Relaxed structures: amorphous Sb5Te62Se33

A learned potential made each cell by melting and quenching, and DFT then relaxed it at 0 K.

A cell of the glass, with its volume free (Sb4Se33Te61), relaxed in r2SCAN+rVV10:
98
Lattice="14.9966 0 0 0 14.9966 0 0 0 14.9966" pbc="T T T"
Te 4.456 3.824 0.047
Te 4.313 14.117 0.233
Te 8.801 4.365 0.271
Te 4.711 10.296 0.326
Te 1.45 14.449 0.394
Te 12.564 8.204 0.541
Se 10.251 2.313 0.631
Te 1.168 11.666 0.594
Se 12.338 11.999 0.635
Te 1.296 2.733 0.8
Se 6.835 6.892 1.208
Te 13.192 14.26 1.311
Te 6.645 2.885 1.42
Te 4.228 6.477 1.36
Te 0.135 8.599 1.65
Se 14.109 2.334 2.04
Sb 10.068 11.743 2.165
Se 4.85 0.51 2.463
Se 4.113 9.131 2.522
Te 1.229 6.087 2.574
Sb 7.354 14.724 2.657
Se 6.972 12.167 3.035
Te 2.841 3.447 3.128
Te 13.386 4.717 3.079
Se 1.32 11.932 3.352
Se 10.979 3.682 3.462
Se 10.296 7.966 3.585
Te 0.287 14.24 3.617
Se 10.935 13.64 3.721
Te 6.473 8.588 3.987
Te 14.005 9.792 3.991
Te 7.778 4.41 4.222
Te 12.577 7.471 4.687
Se 1.372 3.183 5.175
Se 7.384 0.302 5.279
Te 5.213 4.727 5.262
Te 11.278 1.996 5.404
Se 4.097 13.114 5.478
Te 8.878 8.083 5.739
Sb 6.602 12.447 5.656
Te 4.655 0.709 5.774
Te 0.726 6.309 5.912
Te 2.95 7.914 5.858
Te 9.907 12.598 5.862
Se 5.626 9.901 6.034
Te 13.85 13.339 5.963
Te 1.679 0.802 6.224
Se 11.455 10.569 6.258
Te 9.02 5.408 6.477
Te 2.098 10.576 6.576
Se 5.097 3.148 7.198
Te 13.024 3.083 7.157
Se 0.953 13.229 7.434
Te 14.671 9.691 7.563
Te 5.354 7.284 8.151
Te 7.988 2.044 8.305
Se 0.318 5.897 8.533
Te 12.949 6.703 8.752
Te 9.131 11.2 8.785
Te 12.008 11.368 8.754
Te 10.222 0.559 8.947
Se 11.704 4.422 8.9
Te 4.804 12.012 8.913
Se 6.421 14.042 8.852
Se 3.718 5.548 9.132
Se 7.521 6.596 9.342
Te 3.93 0.819 9.397
Te 1.472 2.222 9.542
Te 1.358 9.535 9.838
Te 0.315 12.698 10.203
Te 13.346 14.702 10.273
Se 5.963 10.227 10.404
Te 8.841 13.508 10.39
Te 7.463 3.345 10.744
Te 10.208 8.707 10.776
Sb 3.506 7.17 11.158
Se 11.294 12.629 11.545
Te 7.309 7.606 11.791
Se 4.172 0.321 11.894
Se 10.846 3.092 11.851
Se 10.462 6.528 12.094
Te 14.758 9.113 12.065
Te 1.775 3.112 12.157
Te 13.523 3.095 12.292
Se 12.83 6.148 12.265
Te 7.413 1.194 12.445
Te 3.863 12.779 12.436
Te 1.347 5.867 12.461
Te 6.543 11.79 12.534
Se 13.771 0.553 12.641
Se 5.354 6.115 12.606
Te 10.028 10.683 12.807
Te 14.75 11.788 12.911
Te 10.213 1.139 13.281
Se 7.246 13.798 14.706
Te 12.888 5.578 14.812
Te 7.162 9.041 14.791
Se 9.563 13.057 14.962

A cell of the glass, with its volume free (Sb6Se33Te63), relaxed in r2SCAN+rVV10:
102
Lattice="15.1216 0 0 0 15.1216 0 0 0 15.1216" pbc="T T T"
Te 2.869 12.873 0.392
Te 3.161 9.737 0.553
Te 13.349 7.552 0.795
Se 12.193 3.568 1.139
Te 8.937 5.752 1.124
Te 5.235 14.146 1.052
Sb 13.965 1.671 1.445
Te 0.525 6.255 1.495
Te 9.425 10.492 1.713
Te 13.483 12.938 2.243
Te 5.06 6.507 2.347
Te 7.954 1.242 2.364
Se 7.075 4.728 2.472
Te 5.403 10.273 2.574
Se 3.313 4.655 2.661
Se 11.692 7.077 2.691
Te 2.244 8.175 2.83
Te 0.05 10.81 2.753
Te 2.426 0.873 3.289
Te 9.851 14.155 3.346
Se 0.423 2.582 3.366
Se 8.274 12.087 3.429
Sb 2.698 12.177 3.351
Te 11.535 9.614 3.546
Sb 11.21 3.381 3.552
Se 4.797 14.125 3.568
Se 12.106 1.005 3.845
Se 11.962 12.465 4.274
Se 1.112 14.052 4.334
Se 5.172 2.72 4.489
Se 7.913 7.973 4.7
Te 2.059 5.803 4.846
Se 13.153 4.36 5.027
Se 6.647 1.047 5.301
Te 5.496 9.792 5.315
Te 13.997 8.323 5.533
Sb 7.653 5.568 5.715
Sb 13.827 2.058 6.013
Te 3.095 2.389 5.999
Te 8.758 2.123 6.324
Se 10.213 5.788 6.331
Te 3.203 11.174 6.308
Te 4.347 6.256 6.544
Sb 9.873 8.386 6.497
Se 1.192 7.945 6.598
Se 7.274 13.146 6.681
Te 9.467 11.716 6.791
Te 3.473 13.968 6.829
Se 13.273 10.031 7.249
Te 11.014 14.691 7.513
Se 11.83 2.065 7.837
Se 14.741 13.385 7.839
Se 0.155 3.429 7.905
Te 4.292 3.908 8.048
Se 6.92 6.116 8.192
Te 13.453 5.962 8.56
Te 8.021 8.528 8.746
Te 0.413 11.197 8.806
Te 8.076 1.954 9.004
Te 4.037 8.935 8.957
Te 7.269 14.243 8.965
Te 0.758 7.085 9.087
Te 12.011 8.359 9.104
Se 4.505 14.092 9.138
Se 9.599 10.965 9.178
Te 12.576 13.392 9.281
Te 10.166 4.5 9.364
Te 14.367 1.863 9.796
Se 5.333 10.709 10.216
Te 1.981 13.069 10.485
Te 1.955 1.968 10.647
Te 9.887 6.962 10.899
Te 5.112 7.066 10.912
Se 3.201 5.02 11.251
Se 10.616 2.903 11.351
Te 0.549 9.146 11.894
Te 5.346 3.059 11.992
Te 3.724 11.553 12.039
Te 7.973 12.239 12.248
Te 15.015 6.511 12.339
Te 10.85 14.52 12.261
Se 12.338 4.091 12.393
Te 10.634 10.423 12.544
Te 5.742 14.11 12.513
Te 7.534 1.18 12.551
Te 13.392 0.392 12.78
Te 1.944 0.384 12.921
Se 11.115 5.975 13.144
Se 4.63 8.168 13.096
Te 2.25 5.675 13.523
Te 14.374 12.931 13.563
Te 7.918 5.139 13.667
Te 7.325 8.471 13.828
Se 10.083 8.708 14.368
Te 5.415 4.134 14.517
Te 0.45 9.996 14.528
Te 7.074 11.142 14.652
Se 2.163 2.103 14.827
Se 0.116 3.235 14.788
Te 12.142 11.749 14.827
Te 10.442 14.281 15.033
Te 9.146 1.792 15.053

A cell of the glass, with its volume free (Sb4Se33Te61), relaxed in r2SCAN+rVV10:
98
Lattice="14.8948 0 0 0 14.8948 0 0 0 14.8948" pbc="T T T"
Te 3.269 2.958 0.061
Se 6.844 0.011 0.183
Te 0.305 8.703 0.184
Te 6.467 8.69 0.565
Se 5.559 3.908 0.711
Te 14.211 5.213 0.736
Te 4.101 14.381 0.75
Se 13.776 12.634 0.855
Se 9.122 2.995 1.065
Se 14.748 2.836 1.405
Te 10.744 11.667 1.71
Te 12.665 1.176 1.803
Te 10.85 7.382 1.893
Se 1.576 10.16 1.875
Sb 6.903 1.978 1.962
Te 4.539 11.827 2.142
Te 2.556 6.503 2.629
Te 8.504 10.25 2.788
Te 10.365 14.095 2.92
Te 10.89 2.789 3.172
Te 3.098 3.676 3.15
Te 13.166 6.268 3.311
Te 14.619 11.053 3.41
Te 6.881 12.432 3.486
Te 4.097 0.614 3.657
Te 1.947 13.737 3.736
Se 0.87 3.12 4.301
Se 6.813 4.584 4.275
Se 3.92 9.66 4.278
Se 0.805 6.831 4.36
Te 9.573 7.242 4.605
Se 13.652 14.472 4.906
Te 6.013 8.417 5.034
Te 12.18 12.365 5.374
Se 7.68 1.247 5.452
Te 9.222 4.55 5.514
Te 12.376 8.221 5.494
Se 12.605 2.608 5.704
Sb 5.608 2.829 5.802
Te 0.072 9.542 5.855
Te 3.576 11.802 6
Te 3.724 6.999 6.501
Te 7.489 10.823 6.46
Te 0.9 14.293 6.516
Te 1.535 3.184 6.775
Te 11.367 0.579 6.937
Te 12.058 4.765 6.947
Se 9.009 12.988 7.104
Se 13.613 11.339 7.246
Te 3.832 14.828 7.245
Te 1.055 5.862 7.305
Te 8.488 6.858 7.441
Te 7.446 14.882 7.714
Se 6.633 3.36 8.164
Te 4.79 10.758 8.252
Se 0.117 0.732 8.738
Te 9.919 2.08 8.756
Se 13.414 7.912 8.849
Te 7.881 9.299 8.853
Te 4.869 6.725 8.957
Te 10.763 8.958 8.993
Se 4.721 4.178 9.24
Te 2.276 10.349 9.521
Te 11.646 13.074 9.579
Te 12.276 3.307 9.657
Se 3.708 14.594 9.746
Se 0.695 4.921 9.823
Te 1.131 13.936 10.325
Se 8.406 5.079 10.51
Te 1.9 7.145 10.752
Se 11.217 10.793 10.786
Te 14.302 8.85 10.982
Te 8.178 12.422 11.13
Te 6.82 0.012 11.357
Sb 10.673 6.262 11.448
Te 6.276 10.512 11.739
Se 3.005 9.572 11.826
Te 13.212 13.853 11.853
Se 9.148 0.927 11.96
Te 12.4 1.602 12.138
Te 1.193 1.816 12.101
Te 3.795 2.654 12.172
Se 5.586 6.536 12.305
Te 7.14 4.444 12.607
Te 14.741 4.395 12.629
Se 13.117 7.742 12.898
Se 9.274 7.94 12.875
Se 1.785 5.958 13.088
Se 4.091 13.315 13.16
Te 1.804 12.158 13.261
Se 10.873 4.681 13.517
Te 9.598 12.233 13.899
Te 13.341 10.622 14.159
Se 5.688 10.867 14.272
Se 4.691 7.13 14.357
Te 0.372 14.382 14.405
Te 9.538 0.115 14.471
Sb 8.988 6.074 14.647

A cell of the glass, with its volume free (Sb6Se33Te63), relaxed in r2SCAN+rVV10:
102
Lattice="15.1412 0 0 0 15.1412 0 0 0 15.1412" pbc="T T T"
Te 4.63 5.468 0.239
Se 12.236 7.424 0.261
Te 5.768 10.216 0.3
Sb 9.954 13.795 0.537
Se 8.412 6.06 0.623
Te 13.262 9.834 0.833
Se 15.017 2.934 1.085
Te 5.078 14.262 1.092
Se 8.508 0.624 1.504
Se 3.627 10.669 1.524
Se 2.59 5.997 1.647
Te 1.056 14.177 1.72
Te 3.386 1.812 2.052
Te 13.036 4.318 2.12
Se 0.234 11.852 2.084
Sb 10.731 2.046 2.154
Te 5.848 3.132 2.218
Se 11.897 13.943 2.212
Te 0.054 8.219 2.534
Te 10.19 6.055 2.586
Te 7.225 9.679 2.834
Te 9.21 11.614 2.824
Te 14.165 0.542 2.948
Se 9.057 3.863 3.207
Te 4.689 7.356 3.689
Te 11.705 9.698 3.694
Te 7.877 13.879 3.999
Se 13.233 7.572 4.086
Te 1.548 10.706 4.145
Se 6.21 1.66 4.501
Se 2.987 1.625 4.703
Te 3.638 4.92 4.718
Te 11.197 0.887 4.907
Se 2.667 12.923 4.921
Te 0.439 1.644 5.158
Te 7.038 7.432 5.163
Se 13.877 13.025 5.412
Te 6.505 12.556 5.903
Se 7.078 3.137 6.042
Se 10.337 9.183 5.984
Sb 14.316 10.567 6.089
Te 10.345 6.593 6.181
Te 2.551 8.229 6.446
Te 14.812 6.153 6.521
Se 4.433 9.991 6.616
Te 10.342 2.837 6.67
Sb 0.921 13.709 6.732
Te 10.618 12.815 6.76
Te 5.02 4.544 7.029
Te 6.29 8.653 7.671
Se 13.426 0.698 7.925
Se 0.893 11.318 7.892
Se 2.772 1.789 7.982
Te 8.197 12.698 8.125
Te 11.908 10.849 8.204
Se 4.734 0.471 8.316
Te 12.663 3.092 8.299
Te 0.584 4.244 8.311
Se 13.692 7.571 8.325
Te 4.085 13.154 8.422
Te 11.366 6.424 8.771
Te 8.555 1.08 9.092
Te 2.091 8.164 9.218
Te 2.887 5.527 9.338
Se 8.436 4.984 9.491
Se 13.32 12.647 9.694
Te 11.797 14.675 9.727
Te 1.033 0.724 9.763
Te 9.065 8.944 10.313
Te 5.133 9.453 10.749
Te 9.486 3.023 10.765
Se 3.871 12.562 10.905
Te 7.159 14.526 11.02
Te 1.438 11.485 11.257
Se 3.026 0.911 11.431
Se 5.436 7.06 11.585
Se 7.392 10.41 11.593
Sb 8.06 6.52 11.731
Te 9.893 13.014 11.718
Te 5.429 3.476 11.828
Te 13.975 9.401 11.822
Te 15.016 4.033 12.023
Se 11.03 5.819 12.092
Te 14.492 15.036 12.148
Te 0.871 7.607 12.591
Te 12.386 11.921 12.607
Se 13.423 2.207 12.714
Sb 11.176 8.255 13.127
Te 10.55 0.325 13.23
Te 3.041 4.294 13.294
Te 7.588 0.721 13.406
Se 7.175 4.446 13.356
Te 1.798 0.147 13.567
Te 2.207 11.552 13.902
Te 4.72 1.071 14.295
Te 8.44 8.168 14.37
Te 11.995 4.672 14.497
Te 6.745 12.76 14.517
Se 10.144 2.913 14.632
Se 11.089 10.909 14.636
Te 0.517 5.005 14.741
Te 2.29 8.881 14.736

A cell of the glass, with its volume free (Sb4Se33Te61), relaxed in r2SCAN+rVV10:
98
Lattice="14.8889 0 0 0 14.8889 0 0 0 14.8889" pbc="T T T"
Se 0.047 6.637 0.083
Se 2.438 13.296 0.318
Te 13.297 12.796 0.798
Se 13.298 2.98 0.945
Sb 12.657 7.643 0.913
Te 3.056 8.165 1.169
Te 4.041 3.241 1.368
Te 5.097 10.012 1.418
Te 8.9 5.469 1.618
Te 0.031 4.752 1.906
Te 0.6 14.276 1.936
Te 5.031 14.075 2.123
Te 9.591 11.845 2.183
Te 10.634 14.673 2.253
Se 6.698 6.073 2.935
Te 11.756 10.451 3.026
Se 13.029 5.926 3.135
Se 6.135 2.536 3.207
Te 9.866 3.455 3.179
Te 2.782 1.146 3.442
Te 3.808 11.924 3.363
Te 7.129 8.507 3.502
Se 3.497 5.28 3.765
Te 13.53 1.125 3.957
Te 7.1 14.544 4.005
Te 0.613 10.059 4.137
Se 0.75 2.491 4.448
Te 7.869 11.948 4.61
Te 10.779 7.455 4.777
Te 1.6 6.064 5.223
Se 2.574 14.04 5.194
Te 5.594 4.015 5.279
Se 11.445 13.248 5.316
Sb 14.049 13.5 5.253
Te 2.535 8.678 5.445
Te 10.078 4.852 5.61
Se 8.563 8.407 5.625
Te 10.19 0.578 5.983
Se 13.726 10.343 6.047
Te 5.26 11.556 6.551
Te 12.787 3.874 6.708
Te 4.487 0.048 6.89
Te 3.75 2.685 7.048
Te 7.824 3.004 7.241
Se 5.159 6.428 7.226
Se 14.577 14.179 7.75
Se 0.287 3.212 7.875
Se 13.25 7.383 8.01
Te 11.096 8.843 7.957
Se 1.395 12.565 7.978
Te 11.61 1.584 8.088
Te 9.074 12.878 8.06
Te 0.176 10.291 8.331
Se 6.974 0.974 8.57
Te 1.414 5.924 8.676
Te 8.456 7.037 8.948
Te 3.197 8.387 9.154
Te 5.703 10.862 9.166
Te 6.037 5.508 9.367
Se 8.342 10.846 9.434
Te 12.4 5.419 9.468
Te 12.649 12.218 9.57
Te 10.556 14.108 10.064
Te 14.681 2.288 10.208
Te 2.507 1.676 10.263
Se 5.798 1.879 10.435
Te 11.351 9.933 10.517
Se 2.021 10.084 10.688
Te 4.531 12.882 10.964
Se 3.386 3.977 11.132
Se 9.424 6.79 11.298
Te 4.735 7.196 11.298
Te 1.169 5.45 11.369
Se 13.346 6.751 11.525
Te 0.177 13.416 11.691
Se 11.36 3.091 11.834
Te 6.38 14.817 12.075
Sb 8.008 8.718 12.425
Te 8.661 3.878 12.679
Se 8.755 12.56 12.686
Te 2.365 14.734 12.968
Sb 12.995 4.611 13.14
Te 13.011 14.446 13.311
Te 6.118 5.246 13.35
Te 2.466 8.984 13.385
Se 13.363 9.374 13.639
Te 4.837 11.165 13.616
Te 10.859 11.374 13.597
Te 0.313 1.893 14.201
Se 5.085 1.801 14.321
Te 7.778 1.74 14.442
Se 11.158 5.991 14.405
Se 7.018 7.37 14.446
Se 9.642 9.264 14.394
Se 1.995 3.83 14.503
Te 0.37 10.755 14.583
Te 7.026 12.878 14.578
Se 10.586 0.772 14.855

A cell of the glass, with its volume free (Sb6Se33Te63), relaxed in r2SCAN+rVV10:
102
Lattice="15.1555 0 0 0 15.1555 0 0 0 15.1555" pbc="T T T"
Te 14.622 1.965 0.002
Te 7.399 3.528 0.331
Se 1.658 10.53 0.268
Te 8.079 6.164 0.398
Se 9.247 0.081 0.505
Sb 3.594 12.118 1.067
Se 5.698 14.985 1.092
Te 0.561 5.828 1.202
Te 8.935 9.815 1.188
Te 2.759 7.495 1.342
Se 13.964 12.873 1.628
Te 10.549 4.183 1.652
Se 13.478 9.187 1.75
Se 6.847 11.132 1.91
Se 12.064 2.092 2.134
Te 0.87 15.035 2.086
Te 10.138 13.497 2.169
Se 2.598 1.871 2.426
Se 4.377 5.72 2.503
Sb 0.293 10.876 2.542
Te 14.084 7.083 3.072
Te 6.363 7.069 3.213
Se 9.743 8.792 3.325
Se 2.302 13.197 3.295
Sb 4.548 0.5 3.399
Se 3.626 10.021 3.494
Te 7.798 12.782 3.675
Se 14.666 3.106 3.978
Se 5.856 2.736 4.05
Se 8.754 1.118 4.168
Te 11.485 10.731 4.257
Te 14.258 0.622 4.397
Se 13.763 12.64 4.604
Te 10.792 3.469 5.199
Te 4.581 11.596 5.239
Te 10.403 14.648 5.303
Se 11.758 7.42 5.538
Te 8.589 5.1 5.598
Se 6.898 10.808 5.585
Te 1.088 4.292 5.71
Te 2.731 8.329 5.66
Se 5.95 7.507 5.799
Te 15.147 8.847 5.826
Sb 4.584 5.246 6.129
Sb 7.212 1.91 6.173
Te 2.911 2.399 6.295
Te 12.756 5.23 6.263
Te 10.35 11.656 6.64
Se 5.633 14.94 6.581
Se 1.097 14.529 6.784
Te 14.024 12.92 7.143
Te 9.855 7.739 7.257
Se 2.755 6.379 7.603
Se 9.946 0.288 7.814
Te 0.203 10.628 7.96
Te 12.036 1.798 8.074
Se 2.631 13.431 8.147
Se 5.736 3.984 8.172
Te 8.03 5.086 8.386
Te 11.201 9.785 8.528
Te 7.074 10.067 8.68
Te 6.455 13.992 8.799
Te 14.966 3.525 8.908
Te 1.729 1.67 8.988
Se 4.845 11.244 9.048
Se 13.4 6.386 9.175
Te 2.982 9.452 9.785
Te 0.68 13.255 10.077
Se 8.212 1.733 10.268
Te 11.666 4.772 10.51
Te 11.527 12.639 10.505
Te 13.338 1.18 10.566
Se 4.936 15.035 10.602
Se 3.358 3.194 10.679
Te 14.08 8.299 10.794
Te 2.109 5.327 10.944
Te 5.376 6.992 10.976
Te 10.149 6.902 11.327
Te 7.267 9.028 11.254
Se 13.813 11.863 11.389
Te 2.082 11.288 11.566
Se 8.101 13.176 11.69
Te 11.223 15.045 11.814
Te 7.552 5.065 11.868
Sb 6.993 0.433 12.142
Te 9.642 2.937 12.154
Te 10.988 9.979 12.553
Te 1.153 1.629 12.928
Te 0.403 4.38 13.09
Te 5.607 3.547 13.314
Te 14.424 7.406 13.312
Te 3.892 7.203 13.482
Te 5.031 11.196 13.498
Te 11.227 7.355 14.009
Te 7.463 12.44 14.049
Te 14.047 12.584 14.036
Te 11.607 4.444 14.281
Te 4.022 0.685 14.439
Te 5.906 8.704 14.603
Se 2.303 13.902 14.677
Te 11.585 11.465 14.751
Te 11.783 0.72 15.109
